Relaxed structures: InP/InP0.625Sb0.375 on InAs0.625P0.375(001)

Each layer is strained to the substrate's lattice, and an alloy is one quasirandom cell.

Bulk InP0.625Sb0.375, strained in its (001) plane (InP0.625Sb0.375), relaxed in r2SCAN+rVV10:
{"group": "Pm", "cell": {"a": 8.501, "b": 8.501, "c": 12.473, "beta": 90.0}, "sites": [["In", "1a", 0.0029, 0, 0.5565], ["In", "1a", 0.0134, 0, 0.074], ["In", "1a", 0.4825, 0, 0.0699], ["In", "1a", 0.5019, 0, 0.5364], ["In", "1b", 0.0005, 0.5, 0.087], ["In", "1b", 0.0168, 0.5, 0.569], ["In", "1b", 0.478, 0.5, 0.5491], ["In", "1b", 0.4993, 0.5, 0.0826], ["In", "2c", 0.2356, 0.2317, 0.8165], ["In", "2c", 0.2468, 0.2486, 0.3151], ["In", "2c", 0.7515, 0.2339, 0.3042], ["In", "2c", 0.7685, 0.2504, 0.8016], ["P", "1a", 0.2436, 0, 0.9451], ["P", "1a", 0.245, 0, 0.4313], ["P", "1a", 0.7583, 0, 0.4312], ["P", "1b", 0.2395, 0.5, 0.4298], ["P", "2c", 0.0045, 0.244, 0.1938], ["P", "2c", 0.0094, 0.2442, 0.6808], ["P", "2c", 0.4942, 0.2441, 0.1942], ["Sb", "1a", 0.7523, 0, 0.9422], ["Sb", "1b", 0.2456, 0.5, 0.9434], ["Sb", "1b", 0.7546, 0.5, 0.4332], ["Sb", "1b", 0.7546, 0.5, 0.9435], ["Sb", "2c", 0.495, 0.2435, 0.6819]]}

A superlattice of the two layers (48 In, 41 P and 7 Sb atoms), relaxed in r2SCAN:
96
Lattice="8.5008 0 0 0 8.5008 0 0 0 35.9246" pbc="T T T"
In 0 0.004 0.627
In 0 4.242 0.649
In 4.25 0.109 0.719
In 4.25 4.141 0.741
P 2.103 0.018 2.127
P 6.398 0.018 2.127
P 2.103 4.227 2.143
P 6.398 4.227 2.143
In 2.097 2.119 3.608
In 6.403 2.119 3.608
In 2.125 6.377 3.564
In 6.375 6.377 3.564
P 4.25 2.122 5.024
P 0 6.376 5.021
P 4.25 6.375 5.017
P 0 2.122 5.077
In 0 4.262 6.492
In 4.25 4.25 6.474
In 0 8.486 6.494
In 4.25 8.497 6.476
P 2.129 4.253 7.933
P 6.372 4.253 7.933
P 2.129 8.495 7.933
P 6.371 8.495 7.933
In 2.126 2.123 9.381
In 6.375 2.123 9.381
In 2.127 6.375 9.386
In 6.374 6.375 9.386
P 0 2.122 10.832
P 4.25 2.122 10.833
P 0 6.376 10.834
P 4.25 6.377 10.83
In 0 4.249 12.281
In 4.25 4.253 12.274
In 0 8.5 12.29
In 4.25 8.495 12.284
P 2.13 4.254 13.724
P 6.371 4.254 13.724
P 2.129 8.494 13.739
P 6.371 8.494 13.739
In 2.145 2.131 15.169
In 6.356 2.131 15.169
In 2.126 6.366 15.193
In 6.375 6.366 15.193
P 0 2.136 16.583
P 4.25 2.137 16.647
P 0 6.359 16.644
P 4.25 6.361 16.651
In 0 0.027 18.028
In 0 4.215 18.081
In 4.25 4.25 18.127
In 4.25 8.499 18.079
P 2.104 0.021 19.492
P 6.397 0.021 19.492
P 2.105 4.227 19.568
P 6.396 4.227 19.568
In 2.022 6.408 20.938
In 6.478 6.408 20.938
In 2.118 2.086 21.029
In 6.383 2.086 21.029
P 4.25 2.026 22.489
P 0 2.077 22.492
P 0 6.455 22.495
Sb 4.25 6.419 22.586
In 0 4.268 23.822
In 4.25 4.047 24.001
In 0 0.025 24.082
In 4.25 0.153 24.259
P 2.072 0.082 25.653
P 6.429 0.082 25.653
Sb 2.065 4.207 25.662
Sb 6.436 4.207 25.662
In 2.129 6.535 27.171
In 6.371 6.535 27.171
In 1.97 2.002 27.356
In 6.531 2.002 27.356
Sb 0 6.408 28.937
P 0 2.054 28.966
Sb 4.25 2.074 28.954
Sb 4.25 6.43 28.956
In 0 4.095 30.509
In 0 0.118 30.614
In 4.25 4.244 30.678
In 4.25 0.006 30.785
P 2.068 0.047 32.139
P 6.433 0.047 32.139
P 2.068 4.194 32.062
P 6.433 4.194 32.062
In 1.96 6.353 33.471
In 6.541 6.353 33.471
In 2.114 2.14 33.64
In 6.387 2.14 33.64
Sb 4.25 6.363 35.023
P 0 2.135 35.106
P 4.25 2.135 35.09
P 0 6.362 35.1
